Relaxed structures from a DFT study of H at the coincidence interface of Mo(110) with Ru(0001)

They can include metastable forms and reference structures, such as a clean host or a free molecule. Learned potentials proposed many of the starting structures, and made any amorphous part.

A slab (HMo90Ru64), relaxed in r2SCAN with the first 31 atoms held:
155
Lattice="-5.4571 -7.7175 0 11.8238 -2.5725 0 0 0 32.57" pbc="T T F"
Ru -0.761 -8.306 12.695
Ru -5.352 -7.652 12.705
Ru 6.519 -7.525 12.748
Ru 1.785 -7.045 12.729
Ru 4.373 -6.079 12.733
Ru -0.421 -5.485 12.729
Ru 6.843 -4.699 12.705
Ru 9.372 -3.754 12.748
Ru 4.515 -3.25 12.744
Ru -0.373 -2.723 12.733
Ru 2.247 -1.647 12.744
Ru 4.053 -8.742 12.829
Ru -2.884 -6.584 12.793
Ru 9.047 -6.485 12.829
Ru 7.027 -2.016 12.793
Ru 2.083 -4.283 12.865
Mo -3.232 -7.916 15
Mo 2.268 -7.928 15.035
Mo 4.991 -7.882 15.046
Mo 7.729 -7.918 15.009
Mo -0.414 -7.815 15.035
Mo 1.317 -5.367 15.029
Mo 6.769 -5.432 15.014
Mo -1.415 -5.324 15.035
Mo 4.04 -5.251 15.029
Mo 9.545 -5.314 15.046
Mo 0.519 -2.761 15.029
Mo 5.887 -2.788 15
Mo 11.263 -2.821 15.014
Mo 3.182 -2.73 15.032
Mo 8.598 -2.745 15.009
H 4.534 -3.247 5.513
Ru 5.661 -8.87 6.509
Ru 0.893 -8.372 6.511
Ru -3.878 -7.901 6.506
Ru 8.159 -7.742 6.502
Ru 3.391 -7.255 6.512
Ru -1.381 -6.792 6.513
Ru 5.9 -6.145 6.518
Ru 1.125 -5.644 6.51
Ru 8.388 -5.004 6.514
Ru 3.597 -4.566 6.474
Ru -1.155 -4.05 6.508
Ru 10.894 -3.88 6.517
Ru 6.16 -3.401 6.476
Ru 1.318 -2.922 6.501
Ru 8.621 -2.29 6.505
Ru 3.828 -1.768 6.473
Ru 4.071 -8.709 8.546
Ru -0.701 -8.227 8.519
Ru 6.581 -7.57 8.535
Ru 1.803 -7.084 8.526
Ru -2.964 -6.594 8.532
Ru 4.303 -5.976 8.531
Ru -0.461 -5.482 8.526
Ru 6.818 -4.829 8.521
Ru 2.038 -4.347 8.534
Ru -2.746 -3.889 8.544
Ru 9.315 -3.713 8.539
Ru 4.531 -3.248 8.517
Ru -0.249 -2.757 8.528
Ru 7.046 -2.093 8.532
Ru 2.244 -1.632 8.522
Ru -0.004 -0.004 8.518
Ru 5.653 -8.852 10.638
Ru 0.877 -8.368 10.636
Ru -3.838 -7.896 10.604
Ru 8.149 -7.75 10.629
Ru 3.375 -7.273 10.641
Ru -1.364 -6.783 10.633
Ru 5.911 -6.1 10.632
Ru 1.143 -5.616 10.608
Ru 8.411 -5.016 10.636
Ru 3.626 -4.55 10.635
Ru -1.166 -4.062 10.643
Ru 6.112 -3.355 10.6
Ru 1.317 -2.92 10.64
Ru 8.618 -2.291 10.628
Ru 3.82 -1.828 10.592
Ru -0.904 -1.281 10.633
Mo 6.792 -9.204 17.245
Mo -2.302 -6.62 17.243
Mo 7.7 -4.057 17.245
Mo 4.982 -4.046 17.247
Mo 1.342 -1.47 17.248
Mo 4.075 -1.466 17.246
Mo 6.798 -1.48 17.243
Mo 4.066 -9.2 17.253
Mo 0.434 -6.617 17.275
Mo 3.156 -6.614 17.258
Mo 5.886 -6.627 17.256
Mo 8.61 -6.626 17.254
Mo 10.431 -4.052 17.256
Mo -0.472 -4.048 17.258
Mo 2.252 -4.043 17.262
Mo -3.209 -7.908 19.474
Mo -0.478 -7.906 19.468
Mo 2.252 -7.911 19.474
Mo 4.977 -7.908 19.474
Mo 7.706 -7.912 19.471
Mo -1.394 -5.333 19.473
Mo 1.339 -5.336 19.479
Mo 4.069 -5.333 19.471
Mo 6.794 -5.34 19.468
Mo 9.525 -5.335 19.474
Mo 0.432 -2.761 19.472
Mo 3.162 -2.759 19.472
Mo 5.887 -2.764 19.474
Mo 8.612 -2.765 19.47
Mo 11.341 -2.766 19.468
Mo 4.069 -9.195 21.702
Mo 6.796 -9.194 21.703
Mo -2.298 -6.624 21.7
Mo 0.43 -6.622 21.702
Mo 3.158 -6.622 21.705
Mo 5.886 -6.622 21.701
Mo 8.614 -6.621 21.703
Mo 10.435 -4.051 21.701
Mo -0.48 -4.049 21.705
Mo 2.249 -4.049 21.703
Mo 4.98 -4.05 21.701
Mo 7.707 -4.049 21.703
Mo 1.338 -1.474 21.701
Mo 4.068 -1.477 21.705
Mo 6.794 -1.477 21.7
Mo -3.208 -7.908 23.946
Mo -0.48 -7.909 23.945
Mo 2.249 -7.908 23.945
Mo 4.977 -7.91 23.946
Mo 7.706 -7.908 23.944
Mo -1.389 -5.336 23.945
Mo 1.34 -5.334 23.946
Mo 4.068 -5.336 23.946
Mo 6.797 -5.335 23.946
Mo 9.524 -5.337 23.945
Mo 0.43 -2.764 23.946
Mo 3.158 -2.763 23.943
Mo 5.888 -2.763 23.946
Mo 8.615 -2.763 23.944
Mo 11.344 -2.762 23.946
Mo 1.34 -9.195 26.067
Mo 4.069 -9.194 26.069
Mo 6.795 -9.194 26.068
Mo -2.299 -6.622 26.067
Mo 0.43 -6.622 26.069
Mo 3.158 -6.622 26.067
Mo 5.888 -6.622 26.068
Mo 8.616 -6.621 26.069
Mo 2.247 -4.051 26.07
Mo 7.707 -4.05 26.068
Mo -0.479 -4.049 26.067
Mo 4.976 -4.049 26.067
Mo 10.434 -4.049 26.068
Mo 1.341 -1.478 26.067
Mo 4.068 -1.476 26.067

A slab (HMo90Ru64), relaxed in r2SCAN with the first 31 atoms held:
155
Lattice="-5.4571 -7.7175 0 11.8238 -2.5725 0 0 0 32.57" pbc="T T F"
Ru -0.761 -8.306 12.695
Ru -5.352 -7.652 12.705
Ru 6.519 -7.525 12.748
Ru 1.785 -7.045 12.729
Ru 4.373 -6.079 12.733
Ru -0.421 -5.485 12.729
Ru 6.843 -4.699 12.705
Ru 9.372 -3.754 12.748
Ru 4.515 -3.25 12.744
Ru -0.373 -2.723 12.733
Ru 2.247 -1.647 12.744
Ru 4.053 -8.742 12.829
Ru -2.884 -6.584 12.793
Ru 9.047 -6.485 12.829
Ru 7.027 -2.016 12.793
Ru 2.083 -4.283 12.865
Mo -3.232 -7.916 15
Mo 2.268 -7.928 15.035
Mo 4.991 -7.882 15.046
Mo 7.729 -7.918 15.009
Mo -0.414 -7.815 15.035
Mo 1.317 -5.367 15.029
Mo 6.769 -5.432 15.014
Mo -1.415 -5.324 15.035
Mo 4.04 -5.251 15.029
Mo 9.545 -5.314 15.046
Mo 0.519 -2.761 15.029
Mo 5.887 -2.788 15
Mo 11.263 -2.821 15.014
Mo 3.182 -2.73 15.032
Mo 8.598 -2.745 15.009
H 5.418 -1.964 5.454
Ru 5.667 -8.873 6.511
Ru 0.888 -8.378 6.492
Ru -3.887 -7.891 6.504
Ru 8.158 -7.742 6.503
Ru 3.391 -7.266 6.512
Ru -1.388 -6.769 6.511
Ru 5.885 -6.13 6.517
Ru 1.115 -5.648 6.508
Ru 8.399 -5.007 6.511
Ru 3.612 -4.556 6.503
Ru -1.157 -4.048 6.511
Ru 10.896 -3.88 6.519
Ru 6.122 -3.408 6.482
Ru 1.336 -2.928 6.5
Ru 8.643 -2.287 6.503
Ru 3.841 -1.801 6.482
Ru 4.07 -8.708 8.544
Ru -0.705 -8.228 8.511
Ru 6.58 -7.566 8.536
Ru 1.808 -7.077 8.533
Ru -2.965 -6.595 8.531
Ru 9.075 -6.457 8.544
Ru 4.303 -5.979 8.53
Ru -0.46 -5.482 8.525
Ru 6.82 -4.835 8.525
Ru 2.036 -4.349 8.531
Ru 9.314 -3.714 8.537
Ru 4.529 -3.25 8.514
Ru -0.244 -2.757 8.529
Ru 7.047 -2.097 8.524
Ru 2.237 -1.631 8.527
Ru 0.001 -0.005 8.52
Ru 5.651 -8.852 10.638
Ru 0.877 -8.368 10.629
Ru -3.837 -7.893 10.608
Ru 8.15 -7.749 10.629
Ru 3.375 -7.276 10.645
Ru -1.365 -6.782 10.631
Ru 5.91 -6.099 10.635
Ru 1.14 -5.615 10.61
Ru 8.412 -5.013 10.64
Ru 3.625 -4.552 10.636
Ru -1.166 -4.064 10.643
Ru 6.111 -3.357 10.598
Ru 1.319 -2.921 10.642
Ru 8.62 -2.292 10.625
Ru 3.819 -1.829 10.593
Ru -0.904 -1.281 10.632
Mo 6.792 -9.203 17.245
Mo -2.303 -6.62 17.243
Mo 7.699 -4.056 17.245
Mo 4.982 -4.046 17.247
Mo 1.341 -1.47 17.248
Mo 4.075 -1.465 17.246
Mo 6.798 -1.479 17.244
Mo 4.066 -9.2 17.253
Mo 0.433 -6.617 17.275
Mo 3.156 -6.614 17.258
Mo 5.886 -6.626 17.256
Mo 8.61 -6.625 17.254
Mo 10.431 -4.052 17.255
Mo -0.472 -4.048 17.258
Mo 2.252 -4.042 17.262
Mo -3.209 -7.907 19.474
Mo -0.479 -7.905 19.468
Mo 2.252 -7.911 19.474
Mo 4.977 -7.907 19.474
Mo 7.705 -7.911 19.471
Mo -1.394 -5.333 19.473
Mo 1.339 -5.335 19.479
Mo 4.069 -5.332 19.471
Mo 6.794 -5.339 19.468
Mo 9.525 -5.334 19.474
Mo 0.432 -2.76 19.472
Mo 3.161 -2.758 19.472
Mo 5.887 -2.763 19.474
Mo 8.612 -2.764 19.47
Mo 11.34 -2.766 19.468
Mo 1.337 -9.194 21.7
Mo 4.069 -9.194 21.703
Mo 6.795 -9.193 21.703
Mo -2.298 -6.623 21.7
Mo 0.429 -6.621 21.702
Mo 3.158 -6.621 21.706
Mo 5.885 -6.621 21.701
Mo 8.613 -6.62 21.703
Mo -0.481 -4.048 21.705
Mo 2.249 -4.048 21.703
Mo 4.979 -4.049 21.701
Mo 7.706 -4.048 21.703
Mo 10.434 -4.05 21.701
Mo 1.337 -1.473 21.701
Mo 4.067 -1.476 21.706
Mo -3.209 -7.906 23.946
Mo -0.481 -7.908 23.946
Mo 2.248 -7.907 23.945
Mo 4.977 -7.909 23.946
Mo 7.705 -7.907 23.944
Mo -1.39 -5.335 23.945
Mo 1.339 -5.333 23.947
Mo 4.067 -5.335 23.946
Mo 6.796 -5.334 23.946
Mo 9.523 -5.335 23.946
Mo 0.429 -2.762 23.946
Mo 3.158 -2.762 23.943
Mo 5.887 -2.761 23.946
Mo 8.614 -2.762 23.944
Mo 11.343 -2.761 23.946
Mo 1.339 -9.193 26.068
Mo 4.068 -9.192 26.07
Mo 6.795 -9.192 26.068
Mo -2.3 -6.62 26.067
Mo 0.429 -6.62 26.069
Mo 3.158 -6.62 26.067
Mo 5.887 -6.621 26.069
Mo 8.615 -6.62 26.069
Mo -0.481 -4.048 26.068
Mo 2.246 -4.05 26.07
Mo 4.975 -4.048 26.068
Mo 7.706 -4.049 26.068
Mo 10.433 -4.047 26.068
Mo 1.34 -1.477 26.068
Mo 4.067 -1.475 26.068
